Relaxed structures from a DFT study of gaseous HfCpBr2; name: dibromo(cyclopentadienyl)hafnium

They can include metastable forms and fragments. An ion may have rearranged or come apart. Learned potentials proposed many of the starting structures.

The neutral form of HfCpBr2 (2 Br, 5 C, 5 H and 1 Hf atoms, doublet), relaxed in ωB97X-D3(BJ):
13
pbc="F F F"
Hf 0.636 -0.503 1.188
C -0.024 -0.807 -1.127
C 0.789 0.361 -1.088
C 0.076 1.357 -0.363
C -1.152 0.804 0.06
C -1.218 -0.543 -0.396
H 0.236 -1.752 -1.605
H 1.762 0.486 -1.563
H 0.436 2.36 -0.135
H -1.902 1.308 0.671
H -2.05 -1.23 -0.249
Br 0.702 0.913 3.25
Br 1.708 -2.754 1.358

The cation of HfCpBr2 (2 Br, 5 C, 5 H and 1 Hf atoms, charge +1, singlet), relaxed in ωB97X-D3(BJ):
13
pbc="F F F"
Hf -0.472 -0.923 0.982
C -0.875 1.039 -0.385
C 0.289 1.323 0.391
C 1.303 0.414 0.001
C 0.773 -0.423 -1.03
C -0.562 -0.016 -1.288
H -1.828 1.572 -0.33
H 0.377 2.09 1.163
H 2.311 0.363 0.418
H 1.309 -1.221 -1.549
H -1.238 -0.459 -2.02
Br 0.289 -0.814 3.296
Br -1.678 -2.946 0.351

The anion of HfCpBr2 (2 Br, 5 C, 5 H and 1 Hf atoms, charge -1, singlet), relaxed in ωB97X-D3(BJ):
13
pbc="F F F"
Hf 0.459 -0.049 1.333
C -1.121 -0.718 -0.531
C 0.167 -1.027 -0.983
C 0.983 0.151 -0.959
C 0.103 1.23 -0.54
C -1.194 0.672 -0.197
H -1.912 -1.448 -0.349
H 0.528 -2.033 -1.205
H 1.973 0.244 -1.402
H 0.387 2.279 -0.446
H -2.106 1.221 0.033
Br 1.404 1.844 2.79
Br 0.331 -2.367 2.456
